Relaxed surfaces of HfNi2Si3 (I4/mmm)

Miller indices refer to the conventional cell with roughly a = 3.8 Å, c = 23.1 Å. A slab's termination, or an adsorbate's site, needn't be the most stable one. Unless it was free, the lattice is the bulk crystal's, which may come from another functional.

A (001) slab with C added as an adsorbate (1 C, 4 Hf, 8 Ni and 12 Si atoms), relaxed in RPBE with the first 16 atoms held:
25
Lattice="3.8122 3.8122 0 -3.8122 3.8122 0 0 0 24.458" pbc="T T F"
Si 0 1.906 6.085
Si -1.906 3.812 6.085
Si 1.906 3.812 6.085
Si 0 5.718 6.085
Ni 0 0 7.431
Ni 0 3.812 7.431
Hf -1.906 1.906 8.662
Hf 1.906 1.906 8.662
Si 0 0 9.657
Si 0 3.812 9.657
Ni 0 1.906 10.979
Ni -1.906 3.812 10.979
Ni 1.906 3.812 10.979
Ni 0 5.718 10.979
Si -1.906 1.906 12.301
Si 1.906 1.906 12.301
Hf -3.776 3.812 13.164
Hf -0.083 3.812 13.339
Ni 1.923 2.086 14.564
Ni 1.923 5.538 14.564
Si -2.322 3.812 15.578
Si 0.046 2.231 15.778
Si 2.819 3.812 15.797
Si 0.046 5.393 15.778
C -0.653 3.812 16.42

A (001) slab with C added as an adsorbate (1 C, 4 Hf, 8 Ni and 12 Si atoms), relaxed in RPBE with the first 16 atoms held:
25
Lattice="3.8122 3.8122 0 -3.8122 3.8122 0 0 0 24.458" pbc="T T F"
Si 0 1.906 6.085
Si -1.906 3.812 6.085
Si 1.906 3.812 6.085
Si 0 5.718 6.085
Ni 0 0 7.431
Ni 0 3.812 7.431
Hf -1.906 1.906 8.662
Hf 1.906 1.906 8.662
Si 0 0 9.657
Si 0 3.812 9.657
Ni 0 1.906 10.979
Ni -1.906 3.812 10.979
Ni 1.906 3.812 10.979
Ni 0 5.718 10.979
Si -1.906 1.906 12.301
Si 1.906 1.906 12.301
Hf 0 0 13.147
Hf 0 3.812 13.439
Ni -1.906 1.906 14.552
Ni 1.906 1.906 14.552
Si 0 1.928 15.79
Si -1.884 3.812 15.79
Si 1.884 3.812 15.791
Si 0 5.696 15.791
C -0.001 3.812 16.398

A (001) slab (4 Hf, 8 Ni and 12 Si atoms), relaxed in RPBE with the first 16 atoms held:
24
Lattice="3.8122 3.8122 0 -3.8122 3.8122 0 0 0 24.458" pbc="T T F"
Si 0 1.906 6.085
Si -1.906 3.812 6.085
Si 1.906 3.812 6.085
Si 0 5.718 6.085
Ni 0 0 7.431
Ni 0 3.812 7.431
Hf -1.906 1.906 8.662
Hf 1.906 1.906 8.662
Si 0 0 9.657
Si 0 3.812 9.657
Ni 0 1.906 10.979
Ni -1.906 3.812 10.979
Ni 1.906 3.812 10.979
Ni 0 5.718 10.979
Si -1.906 1.906 12.301
Si 1.906 1.906 12.301
Hf -3.79 3.812 13.148
Hf -0.023 3.812 13.197
Ni 1.948 2.134 14.604
Ni 1.948 5.49 14.604
Si -2.1 3.812 15.461
Si -0.013 2.495 15.818
Si -0.013 5.129 15.818
Si 3.146 3.812 15.875

A (001) slab with O added as an adsorbate (4 Hf, 8 Ni, 1 O and 12 Si atoms), relaxed in RPBE with the first 16 atoms held:
25
Lattice="3.8122 3.8122 0 -3.8122 3.8122 0 0 0 24.458" pbc="T T F"
Si 0 1.906 6.085
Si -1.906 3.812 6.085
Si 1.906 3.812 6.085
Si 0 5.718 6.085
Ni 0 0 7.431
Ni 0 3.812 7.431
Hf -1.906 1.906 8.662
Hf 1.906 1.906 8.662
Si 0 0 9.657
Si 0 3.812 9.657
Ni 0 1.906 10.979
Ni -1.906 3.812 10.979
Ni 1.906 3.812 10.979
Ni 0 5.718 10.979
Si -1.906 1.906 12.301
Si 1.906 1.906 12.301
Hf 0 0 13.096
Hf 0 3.812 13.183
Ni -1.906 1.907 14.638
Ni 1.906 1.907 14.638
Si 0 1.145 15.593
Si 0 6.482 15.594
Si -1.273 3.813 15.694
Si 1.273 3.813 15.694
O 0 3.813 16.877

A (001) slab (4 Hf, 8 Ni and 12 Si atoms), relaxed in RPBE with the first 16 atoms held:
24
Lattice="3.8122 3.8122 0 -3.8122 3.8122 0 0 0 24.458" pbc="T T F"
Si 0 1.906 6.085
Si -1.906 3.812 6.085
Si 1.906 3.812 6.085
Si 0 5.718 6.085
Ni 0 0 7.431
Ni 0 3.812 7.431
Hf -1.906 1.906 8.662
Hf 1.906 1.906 8.662
Si 0 0 9.657
Si 0 3.812 9.657
Ni 0 1.906 10.979
Ni -1.906 3.812 10.979
Ni 1.906 3.812 10.979
Ni 0 5.718 10.979
Si -1.906 1.906 12.301
Si 1.906 1.906 12.301
Hf 0 0 13.17
Hf 0 3.812 13.173
Ni -1.907 1.907 14.607
Ni 1.907 1.907 14.607
Si 0 1.206 15.702
Si -1.203 3.812 15.703
Si 1.203 3.812 15.703
Si 0 6.424 15.704
